Relaxed crystal structures

BaHf(AsO4)2 (C2/m), relaxed in r2SCAN:
{"group": "C2/m", "cell": {"a": 8.612, "b": 5.567, "c": 7.973, "beta": 93.6}, "sites": [["Ba", "2a", 0, 0, 0], ["Hf", "2c", 0, 0, 0.5], ["As", "4i", 0.3687, 0, 0.7163], ["O", "4i", 0.2326, 0, 0.5565], ["O", "4i", 0.3074, 0, 0.9092], ["O", "8j", 0.0195, 0.252, 0.3084]]}

BaHfV2O8 (C2/m), relaxed in r2SCAN:
{"group": "C2/m", "cell": {"a": 8.892, "b": 5.705, "c": 7.745, "beta": 92.94}, "sites": [["Ba", "2a", 0, 0, 0], ["Hf", "2c", 0, 0, 0.5], ["V", "4i", 0.3691, 0, 0.718], ["O", "4i", 0.2263, 0, 0.5643], ["O", "4i", 0.3066, 0, 0.9155], ["O", "8j", 0.0245, 0.2465, 0.3056]]}

BaHfV2O8 (I-4), relaxed in r2SCAN:
{"group": "I-4", "cell": {"a": 5.051, "c": 11.739}, "sites": [["V", "2a", 0, 0, 0], ["V", "2c", 0, 0.5, 0.25], ["Ba", "2b", 0, 0, 0.5], ["Hf", "2d", 0, 0.5, 0.75], ["O", "8g", 0.2519, 0.1052, 0.088], ["O", "8g", 0.1699, 0.239, 0.3115]]}

Ba2HfSnO6 (Fm-3m), relaxed in PBEsol:
{"group": "Fm-3m", "cell": {"a": 8.275}, "sites": [["Ba", "8c", 0.25, 0.25, 0.25], ["Hf", "4b", 0.5, 0.5, 0.5], ["Sn", "4a", 0, 0, 0], ["O", "24e", 0.2499, 0, 0]]}

Ba2HfGeO6 (Fm-3m), relaxed in r2SCAN:
{"group": "Fm-3m", "cell": {"a": 8.062}, "sites": [["Ba", "8c", 0.25, 0.25, 0.25], ["Hf", "4b", 0.5, 0.5, 0.5], ["Ge", "4a", 0, 0, 0], ["O", "24e", 0.2403, 0, 0]]}

Ba2PbHfO6 (R-3), relaxed in PBEsol:
{"group": "R-3", "cell": {"a": 5.962, "c": 14.519}, "sites": [["Ba", "6c", 0, 0, 0.25], ["Pb", "3a", 0, 0, 0], ["Hf", "3b", 0, 0, 0.5], ["O", "18f", 0.3415, 0.2107, -0.0852]]}

Ba2HfPoO6 (C2/m), relaxed in PBEsol:
{"group": "I2/m", "cell": {"a": 6.065, "b": 6.023, "c": 8.491, "beta": 90.2}, "sites": [["Ba", "4i", 0.5051, 0, 0.2495], ["Po", "2a", 0, 0, 0], ["Hf", "2c", 0, 0, 0.5], ["O", "4i", 0.0646, 0, 0.2596], ["O", "8j", 0.2602, 0.2582, -0.035]]}

BaHfWO6 (P312), relaxed in r2SCAN:
{"group": "P312", "cell": {"a": 5.39, "c": 5.65}, "sites": [["Ba", "1a", 0, 0, 0], ["Hf", "1d", "1/3", "2/3", 0.5], ["W", "1f", "2/3", "1/3", 0.5], ["O", "6l", 0.4017, 0.0204, 0.3037]]}

BaHfAs2O6 (P-3m1), relaxed in PBEsol:
{"group": "P-3m1", "cell": {"a": 5.554, "c": 7.002}, "sites": [["Ba", "1a", 0, 0, 0], ["Hf", "1b", 0, 0, 0.5], ["As", "2d", "1/3", "2/3", 0.2118], ["O", "6i", 0.1674, 0.8326, 0.3153]]}
